Relaxed structures: Pa-3 CuS2(100) on P63mc InN(10-10)

3 cells of CuS2(100) on 5 of InN(10-10), with [010] along [0001]; the film is strained by +2.4% and −0.7% in the plane and −0.6% along its normal. The learned potential PET-MAD placed the film on the substrate, for up to three pairs of terminations. DFT then relaxed up to 6 Å on each side of the interface, with the rest of the substrate held and the rest of the film rigid, and the same atoms of each slab alone.

The interface (24 Cu, 80 In, 80 N and 48 S atoms), relaxed in r2SCAN+rVV10:
232
Lattice="0 5.723 0 -17.7021 0 0 0 0 48" pbc="T T F"
N -15.933 3.538 6.841
N -12.393 3.538 6.841
N -8.852 3.538 6.841
N -5.312 3.538 6.841
N -1.771 3.538 6.841
In -15.934 5.551 7.13
In -12.393 5.551 7.13
In -8.853 5.551 7.13
In -5.313 5.551 7.13
In -1.772 5.551 7.13
In -14.162 2.881 7.772
In -10.621 2.881 7.772
In -7.081 2.881 7.772
In -3.541 2.881 7.772
In 0 2.881 7.772
N -14.163 0.724 7.856
N -10.623 0.724 7.856
N -7.083 0.724 7.856
N -3.542 0.724 7.856
N -0.002 0.724 7.856
N -14.162 3.559 9.889
N -10.622 3.559 9.889
N -7.081 3.559 9.889
N -3.541 3.559 9.889
N -0.001 3.559 9.889
In -14.163 5.714 9.957
In -10.622 5.714 9.957
In -7.082 5.714 9.957
In -3.542 5.714 9.957
In -0.001 5.714 9.957
N -15.933 0.715 10.917
N -12.393 0.715 10.917
N -8.852 0.715 10.917
N -5.312 0.715 10.917
N -1.772 0.715 10.917
In -15.932 2.888 10.906
In -12.392 2.888 10.906
In -8.851 2.888 10.906
In -5.311 2.888 10.906
In -1.771 2.888 10.906
In -15.932 0.011 12.962
In -12.392 0.011 12.962
In -8.851 0.011 12.962
In -5.311 0.011 12.962
In -1.77 0.011 12.962
N -15.932 3.566 12.962
N -12.392 3.566 12.962
N -8.851 3.566 12.962
N -5.311 3.566 12.962
N -1.77 3.566 12.962
N -14.162 0.705 13.984
N -10.621 0.705 13.984
N -7.081 0.705 13.984
N -3.54 0.705 13.984
N 0 0.705 13.984
In -14.162 2.872 13.984
In -10.621 2.872 13.984
In -7.081 2.872 13.984
In -3.54 2.872 13.984
In 0 2.872 13.984
In -14.162 0.011 16.028
In -10.621 0.011 16.028
In -7.081 0.011 16.028
In -3.54 0.011 16.028
In 0 0.011 16.028
N -14.162 3.566 16.028
N -10.621 3.566 16.028
N -7.081 3.566 16.028
N -3.54 3.566 16.028
N 0 3.566 16.028
N -15.932 0.705 17.05
N -12.392 0.705 17.05
N -8.851 0.705 17.05
N -5.311 0.705 17.05
N -1.77 0.705 17.05
In -15.932 2.872 17.05
In -12.392 2.872 17.05
In -8.851 2.872 17.05
In -5.311 2.872 17.05
In -1.77 2.872 17.05
In -15.932 0.011 19.094
In -12.392 0.011 19.094
In -8.851 0.011 19.094
In -5.311 0.011 19.094
In -1.77 0.011 19.094
N -15.932 3.566 19.094
N -12.392 3.566 19.094
N -8.851 3.566 19.094
N -5.311 3.566 19.094
N -1.77 3.566 19.094
N -14.162 0.705 20.116
N -10.621 0.705 20.116
N -7.081 0.705 20.116
N -3.54 0.705 20.116
N 0 0.705 20.116
In -14.162 2.872 20.116
In -10.621 2.872 20.116
In -7.081 2.872 20.116
In -3.54 2.872 20.116
In 0 2.872 20.116
In -14.162 0.011 22.16
In -10.621 0.011 22.16
In -7.081 0.011 22.16
In -3.54 0.011 22.16
In 0 0.011 22.16
N -14.162 3.566 22.16
N -10.621 3.566 22.16
N -7.081 3.566 22.16
N -3.54 3.566 22.16
N 0 3.566 22.16
N -15.932 0.705 23.182
N -12.392 0.705 23.182
N -8.851 0.705 23.182
N -5.311 0.705 23.182
N -1.77 0.705 23.182
In -15.932 2.872 23.182
In -12.392 2.872 23.182
In -8.851 2.872 23.182
In -5.311 2.872 23.182
In -1.77 2.872 23.182
In -8.872 0.023 25.244
N -15.936 3.561 25.208
N -12.388 3.575 25.245
N -8.853 3.571 25.237
N -5.309 3.565 25.203
N -1.762 3.553 25.243
In -15.931 5.719 25.211
In -5.334 5.719 25.2
In -1.761 5.72 25.2
In -12.371 0.033 25.261
N -14.197 0.7 26.239
N -3.554 0.691 26.183
N -0.001 0.683 26.246
In -17.674 2.846 26.222
In -3.56 2.847 26.196
In -14.175 2.862 26.227
In -7.068 2.865 26.21
N -10.602 0.708 26.316
N -7.065 0.702 26.255
In -10.621 2.878 26.282
N -3.583 3.538 28.245
N -6.984 3.566 28.244
In -3.476 5.688 28.18
In -14.119 0.002 28.29
N -17.646 3.534 28.281
N -14.255 3.577 28.257
N -10.592 3.624 28.348
In -7.12 5.718 28.291
In -0.105 5.686 28.269
In -10.618 0.08 28.472
In -1.772 2.809 29.133
N -12.453 0.801 29.212
In -12.426 2.87 29.218
In -8.79 2.85 29.207
N -5.238 0.646 29.328
N -1.828 0.708 29.262
N -16.04 0.653 29.369
N -8.758 0.746 29.388
In -15.922 2.872 29.395
In -5.286 2.891 29.383
S -4.918 5.652 30.833
S -16.14 5.664 30.902
Cu -2.205 0.485 31.268
Cu -8.465 0.375 31.441
S -7.777 3.762 31.404
S -13.278 3.943 31.412
S -1.772 3.919 31.376
S -10.634 5.31 31.575
S -14.872 2.665 31.852
S -17.627 0.884 32.031
Cu -5.482 3.055 32.031
Cu -14.093 0.429 32.058
S -6.204 0.829 32.142
Cu -17.316 3.109 32.085
S -3.124 2.514 32.193
Cu -11.164 3.153 32.315
S -11.817 0.898 32.608
S -8.912 2.494 32.576
S -5.909 3.764 34.191
S -0.059 3.772 34.222
S -14.83 5.407 34.202
S -3.01 5.412 34.171
S -8.89 5.411 34.3
S -11.909 3.741 34.419
Cu -17.125 0.285 34.816
Cu -5.263 0.259 34.837
Cu -8.265 3.162 34.833
Cu -2.412 3.166 34.81
Cu -11.249 0.306 34.878
Cu -14.23 3.174 34.936
S -1.8 0.87 35.294
S -4.72 2.546 35.333
S -16.548 2.556 35.341
S -7.674 0.85 35.411
S -13.662 0.886 35.379
S -10.683 2.566 35.522
S -13.591 3.738 37.111
S -7.69 3.738 37.111
S -1.789 3.738 37.111
S -16.541 5.424 37.111
S -10.641 5.424 37.111
S -4.74 5.424 37.111
Cu -14.181 0.262 37.727
Cu -8.281 0.262 37.727
Cu -2.38 0.262 37.727
Cu -17.138 3.175 37.73
Cu -11.238 3.175 37.73
Cu -5.337 3.175 37.73
S -11.843 0.898 38.227
S -5.942 0.898 38.227
S -0.041 0.898 38.227
S -14.791 2.541 38.228
S -8.89 2.541 38.228
S -2.989 2.541 38.228
S -17.625 3.75 40.124
S -11.725 3.75 40.124
S -5.824 3.75 40.124
S -14.677 5.41 40.128
S -8.776 5.41 40.128
S -2.875 5.41 40.128
Cu -17.056 0.388 40.39
Cu -11.155 0.388 40.39
Cu -5.254 0.388 40.39
Cu -14.105 3.053 40.39
Cu -8.204 3.053 40.39
Cu -2.303 3.053 40.39
S -13.43 0.915 41.176
S -7.529 0.915 41.176
S -1.629 0.915 41.176
S -16.383 2.522 41.177
S -10.482 2.522 41.177
S -4.582 2.522 41.177

The strained slab of Pa-3 CuS2(100) alone (24 Cu and 48 S atoms), relaxed in r2SCAN+rVV10:
72
Lattice="0 5.723 0 -17.7021 0 0 0 0 23.04" pbc="T T F"
S -13.419 3.791 6.635
S -7.518 3.791 6.635
S -1.617 3.791 6.635
S -16.369 5.367 6.635
S -10.468 5.367 6.635
S -4.567 5.367 6.635
Cu -14.115 0.203 7.368
Cu -8.215 0.203 7.368
Cu -2.314 0.203 7.368
Cu -17.067 3.232 7.368
Cu -11.166 3.232 7.368
Cu -5.265 3.232 7.368
S -17.615 0.884 7.683
S -11.714 0.884 7.683
S -5.813 0.884 7.683
S -14.664 2.551 7.684
S -8.764 2.551 7.684
S -2.863 2.551 7.684
S -11.826 3.756 9.565
S -5.925 3.756 9.565
S -0.024 3.756 9.565
S -14.777 5.404 9.566
S -8.876 5.404 9.566
S -2.976 5.404 9.566
Cu -17.114 0.305 10.074
Cu -11.213 0.305 10.074
Cu -5.313 0.305 10.074
Cu -14.163 3.132 10.073
Cu -8.262 3.132 10.073
Cu -2.361 3.132 10.073
S -13.583 0.873 10.69
S -7.682 0.873 10.69
S -1.782 0.873 10.69
S -16.534 2.564 10.691
S -10.633 2.564 10.691
S -4.733 2.564 10.691
S -13.581 3.736 12.362
S -7.68 3.736 12.362
S -1.78 3.736 12.362
S -16.532 5.423 12.361
S -10.631 5.423 12.361
S -4.73 5.423 12.361
Cu -14.171 0.261 12.977
Cu -8.271 0.261 12.977
Cu -2.37 0.261 12.977
Cu -17.129 3.174 12.981
Cu -11.228 3.174 12.981
Cu -5.327 3.174 12.981
S -11.833 0.896 13.478
S -5.932 0.896 13.478
S -0.032 0.896 13.478
S -14.781 2.539 13.478
S -8.88 2.539 13.478
S -2.98 2.539 13.478
S -17.616 3.749 15.374
S -11.715 3.749 15.374
S -5.814 3.749 15.374
S -14.667 5.409 15.379
S -8.766 5.409 15.379
S -2.865 5.409 15.379
Cu -17.046 0.387 15.64
Cu -11.145 0.387 15.64
Cu -5.245 0.387 15.64
Cu -14.095 3.052 15.64
Cu -8.194 3.052 15.64
Cu -2.294 3.052 15.64
S -13.42 0.914 16.426
S -7.52 0.914 16.426
S -1.619 0.914 16.426
S -16.373 2.521 16.427
S -10.472 2.521 16.427
S -4.572 2.521 16.427
